Relaxed structures from a DFT study of Li on Pt's site at the coherent twin boundary on (111) in Pt (Fm-3m)

They can include metastable forms and reference structures, such as a clean host or a free molecule. Learned potentials proposed many of the starting structures, and made any amorphous part.

A guest at one site (LiPt191), relaxed in r2SCAN:
192
Lattice="8.3613 -4.8274 0 0 9.6548 0 0 0 36.4897" pbc="T T T"
Pt 5.574 -3.218 2.243
Pt 6.964 -0.803 2.24
Pt 6.971 4.025 2.24
Pt 0 6.437 2.243
Pt 2.787 6.433 2.24
Pt 1.395 -0.802 2.255
Pt 4.179 -0.802 2.255
Pt 0.003 1.609 2.255
Pt 2.787 1.609 2.277
Pt 5.571 1.609 2.255
Pt 1.395 4.02 2.255
Pt 4.179 4.02 2.255
Pt 5.576 -1.609 4.522
Pt 8.358 -1.607 4.517
Pt 6.969 0.803 4.522
Pt 5.578 3.22 4.517
Pt 8.36 3.218 4.522
Pt 1.394 5.633 4.522
Pt 4.18 5.633 4.522
Pt 6.967 5.631 4.522
Pt 2.787 8.042 4.517
Pt 1.395 0.806 4.56
Pt 4.179 0.806 4.56
Pt 2.787 3.216 4.56
Pt 4.183 -2.392 6.794
Pt 6.985 -2.427 6.794
Pt 2.787 0.027 6.847
Pt 5.588 -0.008 6.801
Pt 1.417 2.4 6.847
Pt 4.157 2.4 6.847
Pt 6.95 2.4 6.794
Pt 0.02 4.819 6.794
Pt 2.787 4.843 6.801
Pt 5.554 4.819 6.794
Pt 8.348 4.82 6.801
Pt 1.391 7.263 6.794
Pt 5.574 -3.218 9.085
Pt 1.409 -0.763 9.085
Pt 4.165 -0.763 9.085
Pt 6.977 -0.81 9.085
Pt 0.043 1.602 9.085
Li 2.787 1.609 9.085
Pt 5.531 1.602 9.085
Pt 1.421 3.989 9.085
Pt 4.153 3.989 9.085
Pt 6.958 4.017 9.085
Pt 0 6.437 9.085
Pt 2.787 6.448 9.085
Pt 2.787 0.027 11.323
Pt 1.417 2.4 11.323
Pt 4.157 2.4 11.323
Pt 4.183 -2.392 11.377
Pt 6.985 -2.427 11.377
Pt 5.588 -0.008 11.37
Pt 6.95 2.4 11.377
Pt 0.02 4.819 11.377
Pt 2.787 4.843 11.37
Pt 5.554 4.819 11.377
Pt 8.348 4.82 11.37
Pt 1.391 7.263 11.377
Pt 5.576 -1.609 13.649
Pt 1.395 0.806 13.611
Pt 4.179 0.806 13.611
Pt 6.969 0.803 13.649
Pt 2.787 3.216 13.611
Pt 8.36 3.218 13.649
Pt 1.394 5.633 13.649
Pt 4.18 5.633 13.649
Pt 6.967 5.631 13.649
Pt 8.358 -1.607 13.654
Pt 5.578 3.22 13.654
Pt 2.787 8.042 13.654
Pt 5.574 -3.218 15.928
Pt 1.395 -0.802 15.916
Pt 4.179 -0.802 15.916
Pt 6.964 -0.803 15.931
Pt 0.003 1.609 15.916
Pt 2.787 1.609 15.894
Pt 5.571 1.609 15.916
Pt 1.395 4.02 15.916
Pt 4.179 4.02 15.916
Pt 6.971 4.025 15.931
Pt 0 6.437 15.928
Pt 2.787 6.433 15.931
Pt 4.181 -2.412 18.204
Pt 6.969 -2.415 18.204
Pt -0.001 0 18.197
Pt 2.787 0.002 18.189
Pt 5.575 0 18.197
Pt 1.395 2.413 18.189
Pt 4.179 2.413 18.189
Pt 6.967 2.412 18.204
Pt 0.002 4.827 18.204
Pt 2.787 4.828 18.197
Pt 5.572 4.827 18.204
Pt 1.393 7.243 18.204
Pt 2.787 -1.607 20.477
Pt 5.575 -1.609 20.48
Pt 1.393 0.804 20.468
Pt 4.181 0.804 20.468
Pt 6.968 0.804 20.48
Pt 0.001 3.217 20.477
Pt 2.787 3.219 20.468
Pt 5.573 3.217 20.477
Pt 8.36 3.218 20.48
Pt 1.394 5.633 20.48
Pt 4.18 5.633 20.48
Pt 6.967 5.631 20.48
Pt 2.787 1.609 22.746
Pt 5.574 -3.218 22.757
Pt 1.393 -0.803 22.752
Pt 4.181 -0.803 22.752
Pt 6.969 -0.805 22.756
Pt 0.001 1.608 22.752
Pt 5.573 1.608 22.752
Pt 1.395 4.022 22.752
Pt 4.179 4.022 22.752
Pt 6.966 4.022 22.756
Pt 0 6.437 22.757
Pt 2.787 6.438 22.756
Pt 4.181 -2.413 25.028
Pt 6.969 -2.414 25.028
Pt 0 0 25.026
Pt 2.787 0.001 25.024
Pt 5.574 0 25.026
Pt 1.394 2.413 25.024
Pt 4.18 2.413 25.024
Pt 6.967 2.413 25.028
Pt 0.001 4.827 25.028
Pt 2.787 4.827 25.026
Pt 5.573 4.827 25.028
Pt 1.393 7.242 25.028
Pt 6.968 -4.023 27.33
Pt 2.787 -1.609 27.33
Pt 5.574 -1.609 27.33
Pt 1.393 0.805 27.33
Pt 4.181 0.805 27.33
Pt 6.967 0.805 27.33
Pt 0 3.218 27.33
Pt 2.787 3.218 27.33
Pt 5.574 3.218 27.33
Pt 1.393 5.632 27.33
Pt 4.181 5.632 27.33
Pt 0 8.046 27.33
Pt 4.181 -2.413 29.633
Pt 6.969 -2.414 29.633
Pt 0 0 29.634
Pt 2.787 0.001 29.636
Pt 5.574 0 29.634
Pt 1.394 2.413 29.636
Pt 4.18 2.413 29.636
Pt 6.967 2.413 29.633
Pt 0.001 4.827 29.633
Pt 2.787 4.827 29.634
Pt 5.573 4.827 29.633
Pt 1.393 7.242 29.633
Pt 5.574 -3.218 31.903
Pt 1.393 -0.803 31.909
Pt 4.181 -0.803 31.909
Pt 6.969 -0.805 31.905
Pt 0.001 1.608 31.909
Pt 2.787 1.609 31.914
Pt 5.573 1.608 31.909
Pt 1.395 4.022 31.909
Pt 4.179 4.022 31.909
Pt 6.966 4.022 31.905
Pt 0 6.437 31.903
Pt 2.787 6.438 31.905
Pt 2.787 -1.607 34.183
Pt 5.575 -1.609 34.18
Pt 1.393 0.804 34.192
Pt 4.181 0.804 34.192
Pt 6.968 0.804 34.18
Pt 0.001 3.217 34.183
Pt 2.787 3.219 34.192
Pt 5.573 3.217 34.183
Pt 8.36 3.218 34.18
Pt 1.394 5.633 34.18
Pt 4.18 5.633 34.18
Pt 6.967 5.631 34.18
Pt 4.181 -2.412 36.457
Pt 6.969 -2.415 36.457
Pt -0.001 0 36.463
Pt 2.787 0.002 36.471
Pt 5.575 0 36.463
Pt 1.395 2.413 36.471
Pt 4.179 2.413 36.471
Pt 6.967 2.412 36.457
Pt 0.002 4.827 36.457
Pt 2.787 4.828 36.463
Pt 5.572 4.827 36.457
Pt 1.393 7.243 36.457

A guest at one site (LiPt191), relaxed in r2SCAN:
192
Lattice="8.3613 -4.8274 0 0 9.6548 0 0 0 36.4897" pbc="T T T"
Pt 0 0 -0.001
Pt 5.57 -3.216 2.243
Pt 4.182 -0.806 2.249
Pt 6.968 -0.803 2.249
Pt 2.792 1.612 2.243
Pt 5.573 1.609 2.249
Pt 1.393 4.024 2.249
Pt 4.179 4.022 2.249
Pt 0 6.431 2.243
Pt 2.789 6.436 2.249
Pt 1.392 -0.804 2.283
Pt 0 1.608 2.283
Pt 6.969 4.024 2.283
Pt 2.8 -1.616 4.53
Pt 5.599 -1.621 4.526
Pt 4.158 0.789 4.526
Pt 6.965 0.832 4.526
Pt 0 3.233 4.53
Pt 2.762 3.206 4.526
Pt 5.562 3.211 4.53
Pt 4.204 5.616 4.526
Pt 1.396 5.66 4.526
Pt 6.996 -4.039 4.573
Pt 1.365 0.788 4.573
Pt 0 8.078 4.573
Pt 6.992 -2.45 6.787
Pt 4.186 -2.417 6.78
Li 0 0 6.821
Pt 2.743 -0.003 6.787
Pt 5.574 0 6.775
Pt 1.369 2.377 6.787
Pt 4.175 2.41 6.78
Pt 6.987 2.453 6.787
Pt 0 4.834 6.78
Pt 2.787 4.827 6.775
Pt 5.618 4.824 6.787
Pt 1.374 7.281 6.787
Pt 1.385 -0.8 9.045
Pt 0 1.6 9.045
Pt 6.976 4.028 9.045
Pt 5.568 -3.215 9.071
Pt 4.168 -0.792 9.066
Pt 6.963 -0.822 9.066
Pt 2.793 1.613 9.071
Pt 5.592 1.614 9.066
Pt 1.398 4.005 9.066
Pt 4.193 4.036 9.066
Pt 0 6.429 9.071
Pt 2.769 6.441 9.066
Pt 0 0 11.349
Pt 4.174 -2.41 11.367
Pt 6.965 -2.418 11.373
Pt 2.784 0.005 11.373
Pt 5.574 0 11.371
Pt 1.396 2.409 11.373
Pt 4.187 2.417 11.367
Pt 6.973 2.414 11.373
Pt 0 4.82 11.367
Pt 2.787 4.827 11.371
Pt 5.577 4.832 11.373
Pt 1.388 7.241 11.373
Pt 6.969 -4.024 13.641
Pt 2.787 -1.609 13.644
Pt 5.572 -1.609 13.647
Pt 1.392 0.804 13.641
Pt 4.182 0.806 13.647
Pt 6.969 0.802 13.647
Pt 0 3.218 13.644
Pt 2.789 3.219 13.647
Pt 5.574 3.218 13.644
Pt 1.393 5.63 13.647
Pt 4.179 5.634 13.647
Pt 0 8.047 13.641
Pt 5.574 -3.218 15.923
Pt 1.393 -0.804 15.919
Pt 4.18 -0.805 15.923
Pt 6.968 -0.805 15.923
Pt 0 1.609 15.919
Pt 2.787 1.609 15.923
Pt 5.574 1.609 15.923
Pt 1.393 4.023 15.923
Pt 4.181 4.023 15.923
Pt 6.968 4.023 15.919
Pt 0 6.437 15.923
Pt 2.787 6.437 15.923
Pt 4.181 -2.414 18.202
Pt 6.968 -2.414 18.199
Pt 0 0 18.198
Pt 2.787 0 18.199
Pt 5.574 0 18.202
Pt 1.393 2.414 18.199
Pt 4.18 2.413 18.202
Pt 6.967 2.414 18.199
Pt 0 4.828 18.202
Pt 2.787 4.827 18.202
Pt 5.574 4.827 18.199
Pt 1.394 7.241 18.199
Pt 6.968 -4.023 20.477
Pt 2.787 -1.609 20.478
Pt 5.575 -1.609 20.479
Pt 1.393 0.804 20.477
Pt 4.18 0.804 20.479
Pt 6.968 0.805 20.479
Pt 0 3.218 20.478
Pt 2.787 3.218 20.479
Pt 5.574 3.218 20.478
Pt 1.394 5.632 20.479
Pt 4.181 5.632 20.479
Pt 0 8.046 20.477
Pt 5.574 -3.218 22.755
Pt 1.393 -0.805 22.755
Pt 4.18 -0.804 22.755
Pt 6.968 -0.805 22.755
Pt 0 1.609 22.755
Pt 2.787 1.609 22.755
Pt 5.574 1.609 22.755
Pt 1.393 4.023 22.755
Pt 4.181 4.023 22.755
Pt 6.968 4.023 22.755
Pt 0 6.437 22.755
Pt 2.787 6.437 22.755
Pt 4.18 -2.414 25.028
Pt 6.968 -2.414 25.029
Pt 0 0 25.03
Pt 2.786 0 25.029
Pt 5.574 0 25.028
Pt 1.393 2.413 25.029
Pt 4.181 2.414 25.028
Pt 6.968 2.414 25.029
Pt 0 4.827 25.028
Pt 2.787 4.827 25.028
Pt 5.575 4.827 25.029
Pt 1.393 7.242 25.029
Pt 6.967 -4.023 27.335
Pt 2.787 -1.609 27.333
Pt 5.574 -1.609 27.33
Pt 1.394 0.805 27.335
Pt 4.181 0.805 27.33
Pt 6.968 0.804 27.33
Pt 0 3.218 27.333
Pt 2.787 3.218 27.33
Pt 5.574 3.218 27.333
Pt 1.394 5.632 27.33
Pt 4.18 5.632 27.33
Pt 0 8.045 27.335
Pt 4.183 -2.415 29.634
Pt 6.969 -2.414 29.637
Pt 0 0 29.642
Pt 2.786 -0.001 29.637
Pt 5.574 0 29.632
Pt 1.392 2.413 29.637
Pt 4.179 2.413 29.634
Pt 6.967 2.415 29.637
Pt 0 4.83 29.634
Pt 2.787 4.827 29.632
Pt 5.575 4.826 29.637
Pt 1.394 7.243 29.637
Pt 5.575 -3.219 31.909
Pt 1.394 -0.805 31.917
Pt 4.181 -0.805 31.906
Pt 6.968 -0.804 31.906
Pt 0 1.61 31.917
Pt 2.786 1.608 31.909
Pt 5.573 1.609 31.906
Pt 1.393 4.024 31.906
Pt 4.18 4.022 31.906
Pt 6.967 4.023 31.917
Pt 0 6.438 31.909
Pt 2.788 6.437 31.906
Pt 6.969 -4.024 34.193
Pt 2.788 -1.61 34.187
Pt 5.576 -1.609 34.181
Pt 1.392 0.804 34.193
Pt 4.18 0.803 34.181
Pt 6.967 0.806 34.181
Pt 0 3.22 34.187
Pt 2.785 3.218 34.181
Pt 5.573 3.217 34.187
Pt 1.394 5.634 34.181
Pt 4.182 5.63 34.181
Pt 0 8.047 34.193
Pt 4.177 -2.412 36.455
Pt 6.969 -2.417 36.468
Pt 2.784 0 36.468
Pt 5.574 0 36.459
Pt 1.392 2.41 36.468
Pt 4.184 2.416 36.455
Pt 6.97 2.417 36.468
Pt 0 4.823 36.455
Pt 2.787 4.827 36.459
Pt 5.578 4.828 36.468
Pt 1.391 7.244 36.468

A guest at one site (LiPt191), relaxed in r2SCAN:
192
Lattice="8.3613 -4.8274 0 0 9.6548 0 0 0 36.4897" pbc="T T T"
Pt 0.001 0.001 0.002
Pt 2.786 0.001 0.002
Pt 1.394 2.412 0.002
Pt 1.394 -0.775 2.29
Pt 4.192 -0.811 2.255
Pt 6.99 -0.815 2.254
Pt 0.025 1.594 2.29
Pt 2.762 1.594 2.29
Pt 5.555 1.595 2.254
Pt 8.359 1.633 2.254
Pt 1.394 4.035 2.255
Pt 4.159 4.013 2.254
Pt 6.957 4.017 2.255
Pt 5.594 6.423 2.254
Pt 2.789 6.461 2.254
Pt 7.013 -4.022 4.513
Pt 2.764 -1.57 4.513
Pt 5.574 -1.609 4.515
Li 1.394 0.805 4.514
Pt 4.135 0.805 4.513
Pt 6.968 0.805 4.514
Pt 0.022 3.179 4.513
Pt 2.765 3.179 4.513
Pt 5.575 3.219 4.515
Pt 1.394 5.631 4.515
Pt 4.181 5.632 4.514
Pt 0.023 8.085 4.513
Pt 0.027 0.016 6.732
Pt 2.76 0.016 6.732
Pt 1.394 2.382 6.732
Pt 6.957 -2.407 6.769
Pt 5.554 0.015 6.771
Pt 8.359 -0.025 6.771
Pt 4.192 2.42 6.769
Pt 6.991 2.424 6.771
Pt 2.79 4.802 6.771
Pt 5.595 4.842 6.771
Pt 1.394 7.228 6.769
Pt 4.157 7.251 6.771
Pt 1.394 -0.8 9.043
Pt 0.004 1.607 9.043
Pt 2.783 1.607 9.043
Pt 4.201 -0.816 9.084
Pt 6.978 -0.806 9.076
Pt 5.568 1.601 9.076
Pt 8.357 1.618 9.076
Pt 1.394 4.046 9.084
Pt 4.171 4.022 9.076
Pt 6.948 4.011 9.084
Pt 2.791 6.446 9.076
Pt 5.58 6.429 9.076
Pt 4.185 -2.415 11.383
Pt 6.974 -2.417 11.373
Pt 0.001 0.001 11.361
Pt 2.786 0.001 11.361
Pt 5.577 -0.003 11.383
Pt 1.394 2.413 11.361
Pt 4.174 2.41 11.373
Pt 6.964 2.412 11.383
Pt 0.001 4.831 11.383
Pt 2.786 4.831 11.383
Pt 5.571 4.825 11.383
Pt 1.394 7.248 11.373
Pt 6.969 -4.024 13.647
Pt 2.787 -1.607 13.647
Pt 1.394 0.805 13.638
Pt 4.179 0.804 13.647
Pt 0.002 3.217 13.647
Pt 2.785 3.217 13.647
Pt 0 8.048 13.647
Pt 5.576 -1.61 13.654
Pt 6.968 0.805 13.653
Pt 5.572 3.217 13.654
Pt 1.394 5.635 13.654
Pt 4.181 5.632 13.653
Pt 5.574 -3.218 15.927
Pt 1.394 -0.804 15.922
Pt 4.179 -0.804 15.925
Pt 6.968 -0.805 15.927
Pt 0.001 1.609 15.922
Pt 2.786 1.609 15.922
Pt 5.574 1.609 15.927
Pt 1.394 4.021 15.925
Pt 4.181 4.023 15.927
Pt 6.969 4.024 15.925
Pt 0 6.437 15.927
Pt 2.787 6.437 15.927
Pt 4.181 -2.414 18.204
Pt 6.968 -2.414 18.204
Pt 0 0 18.202
Pt 2.787 0 18.202
Pt 5.574 0 18.204
Pt 1.394 2.413 18.202
Pt 4.18 2.413 18.204
Pt 6.968 2.414 18.204
Pt 0 4.827 18.204
Pt 2.787 4.827 18.204
Pt 5.574 4.827 18.204
Pt 1.394 7.242 18.204
Pt 6.968 -4.023 20.481
Pt 2.787 -1.609 20.481
Pt 5.575 -1.609 20.482
Pt 1.394 0.805 20.48
Pt 4.18 0.804 20.481
Pt 6.968 0.805 20.482
Pt 0 3.218 20.481
Pt 2.787 3.218 20.481
Pt 5.574 3.218 20.482
Pt 1.394 5.632 20.482
Pt 4.181 5.632 20.482
Pt 0 8.046 20.481
Pt 5.575 -3.218 22.758
Pt 1.394 -0.804 22.758
Pt 4.181 -0.805 22.758
Pt 6.968 -0.805 22.758
Pt 0 1.609 22.758
Pt 2.787 1.609 22.758
Pt 5.574 1.609 22.758
Pt 1.394 4.023 22.758
Pt 4.18 4.023 22.758
Pt 6.968 4.023 22.758
Pt 0 6.437 22.758
Pt 2.787 6.437 22.758
Pt 4.18 -2.413 25.03
Pt 6.969 -2.414 25.031
Pt 0 0 25.032
Pt 2.787 0 25.032
Pt 5.574 0 25.03
Pt 1.394 2.413 25.032
Pt 4.18 2.413 25.031
Pt 6.968 2.414 25.03
Pt 0 4.827 25.03
Pt 2.787 4.827 25.03
Pt 5.575 4.827 25.03
Pt 1.394 7.242 25.031
Pt 6.968 -4.024 27.335
Pt 2.788 -1.609 27.335
Pt 5.575 -1.61 27.332
Pt 1.394 0.805 27.339
Pt 4.18 0.804 27.335
Pt 6.968 0.805 27.331
Pt 0.001 3.218 27.335
Pt 2.786 3.218 27.335
Pt 5.573 3.218 27.332
Pt 1.394 5.633 27.332
Pt 4.181 5.632 27.331
Pt 0 8.046 27.335
Pt 4.181 -2.414 29.635
Pt 6.968 -2.414 29.637
Pt 0 0 29.644
Pt 2.787 0 29.644
Pt 5.574 -0.001 29.635
Pt 1.394 2.414 29.644
Pt 4.18 2.413 29.637
Pt 6.967 2.414 29.635
Pt 0 4.828 29.635
Pt 2.787 4.828 29.635
Pt 5.574 4.827 29.635
Pt 1.394 7.242 29.637
Pt 5.575 -3.219 31.907
Pt 1.394 -0.803 31.917
Pt 4.181 -0.805 31.912
Pt 6.969 -0.805 31.907
Pt 0.001 1.609 31.917
Pt 2.786 1.609 31.917
Pt 5.573 1.608 31.907
Pt 1.394 4.024 31.912
Pt 4.179 4.023 31.907
Pt 6.967 4.022 31.912
Pt -0.001 6.438 31.907
Pt 2.788 6.438 31.907
Pt 6.971 -4.022 34.19
Pt 2.785 -1.607 34.19
Pt 5.57 -1.607 34.179
Pt 1.394 0.805 34.208
Pt 4.177 0.805 34.19
Pt 6.968 0.805 34.184
Pt 0.001 3.215 34.19
Pt 2.786 3.215 34.19
Pt 5.578 3.22 34.179
Pt 1.394 5.628 34.179
Pt 4.181 5.632 34.184
Pt 0.002 8.048 34.19
Pt 4.181 -2.414 36.463
Pt 6.961 -2.41 36.455
Pt 5.575 0 36.463
Pt 4.187 2.418 36.455
Pt 6.967 2.413 36.463
Pt 0 4.828 36.463
Pt 2.787 4.828 36.463
Pt 5.574 4.827 36.463
Pt 1.394 7.233 36.455

A guest at one site (LiPt191), relaxed in r2SCAN:
192
Lattice="8.3613 -4.8274 0 0 9.6548 0 0 0 36.4897" pbc="T T T"
Pt 2.787 0.029 0.014
Pt 1.419 2.399 0.014
Pt 4.156 2.399 0.014
Pt 5.574 -3.218 2.24
Pt 1.417 -0.766 2.239
Pt 4.158 -0.766 2.239
Pt 6.967 -0.804 2.239
Pt 0.045 1.61 2.239
Li 2.787 1.609 2.236
Pt 5.529 1.61 2.239
Pt 1.416 3.984 2.239
Pt 4.159 3.984 2.239
Pt 6.969 4.023 2.239
Pt 0 6.437 2.24
Pt 2.787 6.436 2.239
Pt 6.989 -4.008 4.499
Pt 5.551 -1.598 4.499
Pt 8.35 -1.603 4.498
Pt 1.42 0.82 4.46
Pt 4.154 0.82 4.46
Pt 6.947 0.819 4.499
Pt 2.787 3.188 4.46
Pt 5.586 3.225 4.498
Pt 1.391 5.606 4.499
Pt 4.183 5.606 4.499
Pt 2.787 8.032 4.498
Pt 0.023 8.056 4.499
Pt 2.787 0.001 6.746
Pt 1.395 2.413 6.746
Pt 4.179 2.413 6.746
Pt 6.966 -2.412 6.774
Pt 5.579 -0.003 6.782
Pt 8.359 0 6.774
Pt 6.969 2.415 6.774
Pt 2.787 4.833 6.782
Pt 5.576 4.828 6.774
Pt 8.357 4.825 6.782
Pt 1.394 7.239 6.774
Pt 4.18 7.239 6.774
Pt 5.574 -3.218 9.077
Pt 1.392 -0.801 9.073
Pt 4.182 -0.801 9.073
Pt 6.974 -0.808 9.084
Pt 0.002 1.606 9.073
Pt 2.787 1.609 9.055
Pt 5.572 1.606 9.073
Pt 1.397 4.022 9.073
Pt 4.177 4.022 9.073
Pt 6.961 4.019 9.084
Pt 0 6.437 9.077
Pt 2.787 6.444 9.084
Pt 4.181 -2.412 11.381
Pt 6.969 -2.415 11.381
Pt 0 0 11.38
Pt 2.787 0.001 11.373
Pt 5.574 0 11.38
Pt 1.395 2.413 11.373
Pt 4.179 2.413 11.373
Pt 6.967 2.413 11.381
Pt 0.001 4.827 11.381
Pt 2.787 4.827 11.38
Pt 5.573 4.827 11.381
Pt 1.393 7.243 11.381
Pt 1.395 0.805 13.65
Pt 4.18 0.805 13.65
Pt 2.787 3.217 13.65
Pt 6.969 -4.022 13.652
Pt 2.787 -1.609 13.652
Pt 5.573 -1.609 13.652
Pt 6.967 0.805 13.652
Pt 0 3.218 13.652
Pt 5.574 3.218 13.652
Pt 1.393 5.631 13.652
Pt 4.181 5.631 13.652
Pt 0.001 8.046 13.652
Pt 5.574 -3.218 15.927
Pt 1.394 -0.804 15.928
Pt 4.18 -0.804 15.928
Pt 6.968 -0.804 15.928
Pt 0 1.609 15.928
Pt 2.787 1.609 15.927
Pt 5.574 1.609 15.928
Pt 1.394 4.023 15.928
Pt 4.181 4.023 15.928
Pt 6.968 4.023 15.928
Pt 0 6.437 15.927
Pt 2.787 6.436 15.928
Pt 4.181 -2.414 18.206
Pt 6.968 -2.414 18.206
Pt 0 0 18.205
Pt 2.787 0 18.206
Pt 5.574 0 18.205
Pt 1.394 2.414 18.206
Pt 4.181 2.414 18.206
Pt 6.968 2.414 18.206
Pt 0 4.827 18.206
Pt 2.787 4.827 18.205
Pt 5.574 4.827 18.206
Pt 1.393 7.241 18.206
Pt 6.968 -4.023 20.483
Pt 2.787 -1.609 20.484
Pt 5.574 -1.609 20.483
Pt 1.394 0.805 20.484
Pt 4.181 0.805 20.484
Pt 6.968 0.804 20.483
Pt 0 3.218 20.484
Pt 2.787 3.218 20.484
Pt 5.574 3.218 20.484
Pt 1.394 5.632 20.483
Pt 4.18 5.632 20.483
Pt 0 8.046 20.483
Pt 5.574 -3.218 22.759
Pt 1.394 -0.804 22.76
Pt 4.18 -0.804 22.76
Pt 6.968 -0.805 22.759
Pt 0 1.609 22.76
Pt 2.787 1.609 22.762
Pt 5.574 1.609 22.76
Pt 1.394 4.023 22.76
Pt 4.18 4.023 22.76
Pt 6.968 4.023 22.759
Pt 0 6.437 22.759
Pt 2.787 6.437 22.759
Pt 4.18 -2.414 25.031
Pt 6.968 -2.413 25.031
Pt 0.002 0.001 25.033
Pt 2.787 0.001 25.036
Pt 5.572 0.001 25.033
Pt 1.394 2.413 25.036
Pt 4.18 2.413 25.036
Pt 6.968 2.414 25.031
Pt 0 4.827 25.031
Pt 2.787 4.825 25.033
Pt 5.575 4.827 25.031
Pt 1.394 7.241 25.031
Pt 6.968 -4.023 27.333
Pt 2.787 -1.609 27.335
Pt 5.574 -1.609 27.333
Pt 1.393 0.804 27.343
Pt 4.181 0.804 27.343
Pt 6.968 0.805 27.333
Pt 0 3.218 27.335
Pt 2.787 3.219 27.343
Pt 5.574 3.218 27.335
Pt 1.394 5.632 27.333
Pt 4.181 5.632 27.333
Pt 0 8.046 27.333
Pt 4.181 -2.412 29.636
Pt 6.969 -2.415 29.636
Pt 2.787 0.001 29.646
Pt 5.575 -0.001 29.641
Pt 1.395 2.413 29.646
Pt 4.18 2.413 29.646
Pt 6.967 2.412 29.636
Pt 0.002 4.827 29.636
Pt 2.787 4.828 29.641
Pt 5.572 4.827 29.636
Pt 8.36 4.827 29.641
Pt 1.393 7.243 29.636
Pt 5.574 -3.218 31.909
Pt 1.396 -0.802 31.916
Pt 4.179 -0.802 31.916
Pt 6.964 -0.802 31.904
Pt 0.003 1.61 31.916
Pt 2.787 1.609 31.934
Pt 5.571 1.61 31.916
Pt 1.395 4.02 31.916
Pt 4.179 4.02 31.916
Pt 6.972 4.025 31.904
Pt 0 6.437 31.909
Pt 2.787 6.432 31.904
Pt 6.967 -4.023 34.187
Pt 5.575 -1.609 34.187
Pt 8.355 -1.605 34.179
Pt 1.395 0.805 34.216
Pt 4.179 0.805 34.216
Pt 6.968 0.804 34.187
Pt 2.787 3.217 34.216
Pt 5.581 3.222 34.179
Pt 1.393 5.632 34.187
Pt 4.181 5.632 34.187
Pt 0 8.045 34.187
Pt 2.787 8.038 34.179
Pt 4.183 -2.39 36.467
Pt 6.987 -2.428 36.467
Pt 5.585 -0.006 36.468
Pt 6.948 2.4 36.467
Pt 0.022 4.818 36.467
Pt 2.787 4.84 36.468
Pt 5.552 4.818 36.467
Pt 8.351 4.821 36.468
Pt 1.391 7.265 36.467
